Relaxed structures: LaMnSbO6

Biaxial strain was applied to LaMnSbO6 in the (10-10) plane. Positive strain is tensile. Indices refer to the conventional cell of the ordered crystal (P312). The atoms and the rest of the lattice relaxed, so that the only stress is the imposed one.

LaMnSbO6 (P312), -1% biaxial strain in the (10-10) plane, spin-polarized, relaxed in HSE06:
{"group": "C2", "cell": {"a": 5.06, "b": 8.927, "c": 5.163, "beta": 90.0}, "sites": [["La", "2a", 0, 0.9991, 0], ["Mn", "2b", 0, 0.3339, 0.5], ["O", "4c", 0.125, 0.4945, 0.7078], ["O", "4c", 0.1766, 0.1904, 0.7076], ["O", "4c", 0.1941, 0.8156, 0.7073], ["Sb", "2b", 0, 0.666, 0.5]]}

LaMnSbO6 (P312), -1% biaxial strain in the (10-10) plane, spin-polarized, relaxed in PBEsol:
{"group": "C2", "cell": {"a": 5.067, "b": 8.945, "c": 5.131, "beta": 90.0}, "sites": [["La", "2a", 0, 0.9992, 0], ["Mn", "2b", 0, 0.334, 0.5], ["O", "4c", 0.1255, 0.4932, 0.7112], ["O", "4c", 0.1742, 0.1906, 0.711], ["O", "4c", 0.1955, 0.8166, 0.7106], ["Sb", "2b", 0, 0.666, 0.5]]}

LaMnSbO6 (P312), -1% biaxial strain in the (10-10) plane, spin-polarized, relaxed in r2SCAN:
{"group": "C2", "cell": {"a": 5.073, "b": 8.952, "c": 5.173, "beta": 90.0}, "sites": [["La", "2a", 0, 0.9992, 0], ["Mn", "2b", 0, 0.334, 0.5], ["O", "4c", 0.1245, 0.4944, 0.709], ["O", "4c", 0.1766, 0.1906, 0.7088], ["O", "4c", 0.1942, 0.8154, 0.7084], ["Sb", "2b", 0, 0.666, 0.5]]}

LaMnSbO6 (P312), -2% biaxial strain in the (10-10) plane, spin-polarized, relaxed in HSE06:
{"group": "C2", "cell": {"a": 5.009, "b": 9.003, "c": 5.111, "beta": 90.0}, "sites": [["La", "2a", 0, 0.9984, 0], ["Mn", "2b", 0, 0.3345, 0.5], ["O", "4c", 0.1232, 0.4947, 0.7096], ["O", "4c", 0.1748, 0.1911, 0.7092], ["O", "4c", 0.1927, 0.8151, 0.7085], ["Sb", "2b", 0, 0.6654, 0.5]]}

LaMnSbO6 (P312), -2% biaxial strain in the (10-10) plane, spin-polarized, relaxed in PBEsol:
{"group": "C2", "cell": {"a": 5.016, "b": 9.028, "c": 5.079, "beta": 90.0}, "sites": [["La", "2a", 0, 0.9985, 0], ["Mn", "2b", 0, 0.3347, 0.5], ["O", "4c", 0.1233, 0.4934, 0.7132], ["O", "4c", 0.1723, 0.1913, 0.7127], ["O", "4c", 0.1939, 0.8161, 0.7118], ["Sb", "2b", 0, 0.6654, 0.5]]}

LaMnSbO6 (P312), -2% biaxial strain in the (10-10) plane, spin-polarized, relaxed in r2SCAN:
{"group": "C2", "cell": {"a": 5.022, "b": 9.031, "c": 5.12, "beta": 90.0}, "sites": [["La", "2a", 0, 0.9984, 0], ["Mn", "2b", 0, 0.3346, 0.5], ["O", "4c", 0.1225, 0.4946, 0.711], ["O", "4c", 0.1748, 0.1913, 0.7105], ["O", "4c", 0.1927, 0.8149, 0.7097], ["Sb", "2b", 0, 0.6654, 0.5]]}

LaMnSbO6 (P312), -3% biaxial strain in the (10-10) plane, spin-polarized, relaxed in HSE06:
{"group": "C2", "cell": {"a": 4.958, "b": 9.082, "c": 5.059, "beta": 90.0}, "sites": [["La", "2a", 0, 0.9977, 0], ["Mn", "2b", 0, 0.335, 0.5], ["O", "4c", 0.1209, 0.4949, 0.7116], ["O", "4c", 0.1728, 0.1917, 0.7108], ["O", "4c", 0.1911, 0.8147, 0.7099], ["Sb", "2b", 0, 0.6649, 0.5]]}

LaMnSbO6 (P312), -3% biaxial strain in the (10-10) plane, spin-polarized, relaxed in PBEsol:
{"group": "C2", "cell": {"a": 4.965, "b": 9.113, "c": 5.028, "beta": 90.0}, "sites": [["La", "2a", 0, 0.9979, 0], ["Mn", "2b", 0, 0.3353, 0.5], ["O", "4c", 0.1206, 0.4935, 0.7154], ["O", "4c", 0.1703, 0.192, 0.7144], ["O", "4c", 0.1923, 0.8156, 0.713], ["Sb", "2b", 0, 0.6648, 0.5]]}

LaMnSbO6 (P312), -3% biaxial strain in the (10-10) plane, spin-polarized, relaxed in r2SCAN:
{"group": "C2", "cell": {"a": 4.971, "b": 9.112, "c": 5.068, "beta": 90.0}, "sites": [["La", "2a", 0, 0.9977, 0], ["Mn", "2b", 0, 0.3351, 0.5], ["O", "4c", 0.12, 0.4948, 0.7131], ["O", "4c", 0.1728, 0.1919, 0.7121], ["O", "4c", 0.1911, 0.8144, 0.711], ["Sb", "2b", 0, 0.6648, 0.5]]}

LaMnSbO6 (P312), -3% biaxial strain in the (10-10) plane, other dimensions held, spin-polarized, relaxed in HSE06:
{"group": "C2", "cell": {"a": 4.958, "b": 8.853, "c": 5.059, "beta": 90.0}, "sites": [["La", "2a", 0, 0.9989, 0], ["Mn", "2b", 0, 0.3344, 0.5], ["O", "4c", 0.1226, 0.4942, 0.7125], ["O", "4c", 0.1748, 0.1912, 0.7119], ["O", "4c", 0.1936, 0.8152, 0.7114], ["Sb", "2b", 0, 0.6656, 0.5]]}

LaMnSbO6 (P312), -3% biaxial strain in the (10-10) plane, other dimensions held, spin-polarized, relaxed in PBEsol:
{"group": "C2", "cell": {"a": 4.965, "b": 8.866, "c": 5.028, "beta": 90.0}, "sites": [["La", "2a", 0, 0.999, 0], ["Mn", "2b", 0, 0.3345, 0.5], ["O", "4c", 0.1223, 0.493, 0.7164], ["O", "4c", 0.1728, 0.1916, 0.7157], ["O", "4c", 0.195, 0.8159, 0.715], ["Sb", "2b", 0, 0.6655, 0.5]]}

LaMnSbO6 (P312), -3% biaxial strain in the (10-10) plane, other dimensions held, spin-polarized, relaxed in r2SCAN:
{"group": "C2", "cell": {"a": 4.971, "b": 8.876, "c": 5.068, "beta": 90.0}, "sites": [["La", "2a", 0, 0.9989, 0], ["Mn", "2b", 0, 0.3344, 0.5], ["O", "4c", 0.1218, 0.4942, 0.714], ["O", "4c", 0.175, 0.1915, 0.7133], ["O", "4c", 0.1937, 0.8149, 0.7126], ["Sb", "2b", 0, 0.6655, 0.5]]}
